Relaxed structures from a DFT study of NH3 adsorbed on Mo(110)

They can include metastable forms and reference structures, such as a clean host or a free molecule. Learned potentials proposed many of the starting structures, and made any amorphous part.

A slab (H3Mo64N), relaxed in rev-vdW-DF2 with the first 32 atoms held:
68
Lattice="10.9074 0 0 -3.6358 10.2836 0 0 0 22.5" pbc="T T F"
Mo 0 0 6
Mo 2.727 0 6
Mo 5.454 0 6
Mo 8.181 0 6
Mo -0.909 2.571 6
Mo 1.818 2.571 6
Mo 4.545 2.571 6
Mo 7.272 2.571 6
Mo -1.818 5.142 6
Mo 0.909 5.142 6
Mo 3.636 5.142 6
Mo 6.363 5.142 6
Mo -2.727 7.713 6
Mo 0 7.713 6
Mo 2.727 7.713 6
Mo 5.454 7.713 6
Mo 0.909 1.285 8.226
Mo 3.636 1.285 8.226
Mo 6.363 1.285 8.226
Mo 9.089 1.285 8.226
Mo 0 3.856 8.226
Mo 2.727 3.856 8.226
Mo 5.454 3.856 8.226
Mo 8.181 3.856 8.226
Mo -0.909 6.427 8.226
Mo 1.818 6.427 8.226
Mo 4.545 6.427 8.226
Mo 7.272 6.427 8.226
Mo -1.818 8.998 8.226
Mo 0.909 8.998 8.226
Mo 3.636 8.998 8.226
Mo 6.363 8.998 8.226
Mo 2.727 0.002 10.46
Mo 5.453 0.001 10.461
Mo 8.182 0.002 10.463
Mo 1.802 2.582 10.47
Mo 4.543 2.571 10.46
Mo 7.268 2.57 10.46
Mo 9.997 2.57 10.456
Mo -1.802 5.131 10.469
Mo 0.909 5.144 10.456
Mo 3.639 5.143 10.461
Mo 6.365 5.142 10.46
Mo -2.726 7.71 10.46
Mo 0 7.717 10.46
Mo 2.725 7.711 10.463
Mo 5.455 7.712 10.461
Mo 7.272 10.28 10.461
Mo 0.9 1.273 12.579
Mo 3.636 1.285 12.604
Mo 6.356 1.288 12.601
Mo 9.078 1.271 12.595
Mo 8.175 3.844 12.58
Mo 2.736 3.869 12.578
Mo 5.454 3.857 12.603
Mo -0.9 6.438 12.579
Mo 1.827 6.443 12.595
Mo 4.551 6.426 12.601
Mo 7.269 6.429 12.604
Mo -1.818 8.998 12.603
Mo 0.905 9.004 12.601
Mo 3.636 8.998 12.602
Mo 6.366 8.993 12.601
Mo -0.001 3.857 12.731
N 0.029 3.831 15.027
H 0.854 3.325 15.366
H -0.805 3.366 15.396
H 0.065 4.785 15.402

A slab (H3Mo64N), relaxed in rev-vdW-DF2 with the first 32 atoms held:
68
Lattice="10.9074 0 0 -3.6358 10.2836 0 0 0 22.5" pbc="T T F"
Mo 0 0 6
Mo 2.727 0 6
Mo 5.454 0 6
Mo 8.181 0 6
Mo -0.909 2.571 6
Mo 1.818 2.571 6
Mo 4.545 2.571 6
Mo 7.272 2.571 6
Mo -1.818 5.142 6
Mo 0.909 5.142 6
Mo 3.636 5.142 6
Mo 6.363 5.142 6
Mo -2.727 7.713 6
Mo 0 7.713 6
Mo 2.727 7.713 6
Mo 5.454 7.713 6
Mo 0.909 1.285 8.226
Mo 3.636 1.285 8.226
Mo 6.363 1.285 8.226
Mo 9.089 1.285 8.226
Mo 0 3.856 8.226
Mo 2.727 3.856 8.226
Mo 5.454 3.856 8.226
Mo 8.181 3.856 8.226
Mo -0.909 6.427 8.226
Mo 1.818 6.427 8.226
Mo 4.545 6.427 8.226
Mo 7.272 6.427 8.226
Mo -1.818 8.998 8.226
Mo 0.909 8.998 8.226
Mo 3.636 8.998 8.226
Mo 6.363 8.998 8.226
Mo -0.001 0.002 10.46
Mo 2.726 0.001 10.462
Mo 5.455 0.001 10.463
Mo 1.815 2.571 10.46
Mo 4.542 2.57 10.461
Mo 7.271 2.569 10.456
Mo 9.983 2.582 10.469
Mo -1.816 5.143 10.456
Mo 0.913 5.143 10.46
Mo 3.638 5.142 10.46
Mo 6.378 5.131 10.47
Mo -2.727 7.716 10.461
Mo -0.001 7.711 10.463
Mo 2.728 7.712 10.461
Mo 5.454 7.711 10.46
Mo 4.545 10.28 10.46
Mo 0.912 1.284 12.604
Mo 3.629 1.288 12.601
Mo 6.354 1.27 12.595
Mo 9.08 1.275 12.58
Mo 5.445 3.844 12.578
Mo 0.007 3.869 12.579
Mo 2.727 3.856 12.602
Mo -0.897 6.441 12.595
Mo 1.824 6.425 12.601
Mo 4.545 6.428 12.604
Mo 7.28 6.44 12.579
Mo -1.821 9.003 12.6
Mo 0.909 8.998 12.603
Mo 3.64 8.992 12.601
Mo 6.363 8.999 12.603
Mo 8.179 3.857 12.731
N 8.147 3.881 15.027
H 8.028 2.934 15.401
H 9.016 4.275 15.4
H 7.367 4.456 15.364
